Relaxed point defects in CaAg8Zn4 (I4/mmm)

Each is one defect in a periodic cell, named by the atoms that it adds and removes. Nearby atoms may have rearranged, and its site needn't be the most stable one. Unless it was free, the lattice is the bulk crystal's, which may come from another functional.

One Ca vacancy (Ag32Ca3Zn16), relaxed in r2SCAN:
51
Lattice="0 0 10.3935 -9.3281 0 -5.1968 0 -9.3281 5.1968" pbc="T T T"
Ag -7.306 0 -2.618
Zn -7.009 -2.319 -1.297
Ag -6.701 -4.661 0
Ag -4.667 -2.627 0
Ag -6.064 0 0
Ag -3.219 0 0
Zn -6.986 -6.986 1.305
Zn -7.009 -2.319 1.297
Zn -2.342 -2.342 1.305
Ag -4.664 -7.917 2.598
Ag -7.917 -4.664 2.598
Ca -4.664 -4.664 2.598
Ag -1.411 -4.664 2.598
Ag 0 -2.022 2.579
Ag -4.664 -1.411 2.598
Ag -7.306 0 2.618
Ag -2.022 0 2.579
Zn -7.009 -7.009 3.899
Zn -2.342 -6.986 3.892
Zn -6.986 -2.342 3.892
Zn -2.319 -2.319 3.899
Ag -4.667 -6.701 5.197
Ag 0 -6.109 5.197
Ag -6.701 -4.667 5.197
Ag -2.627 -4.661 5.197
Ag 0 -3.264 5.197
Ag -4.661 -2.627 5.197
Ag -6.109 0 5.197
Ag -3.264 0 5.197
Ca 0 0 5.197
Zn -7.009 -7.009 6.494
Zn -2.342 -6.986 6.502
Zn -6.986 -2.342 6.502
Zn -2.319 -2.319 6.494
Ag -4.664 -7.917 7.795
Ag 0 -7.306 7.776
Ag -7.917 -4.664 7.795
Ca -4.664 -4.664 7.795
Ag -1.411 -4.664 7.795
Ag 0 -2.022 7.814
Ag -4.664 -1.411 7.795
Ag -2.022 0 7.814
Zn -6.986 -6.986 9.088
Zn -2.319 -7.009 9.096
Zn -2.342 -2.342 9.088
Ag -4.661 -6.701 10.394
Ag 0 -6.064 10.394
Ag -2.627 -4.667 10.394
Ag 0 -3.219 10.394
Zn -2.319 -7.009 11.691
Ag 0 -7.306 13.011
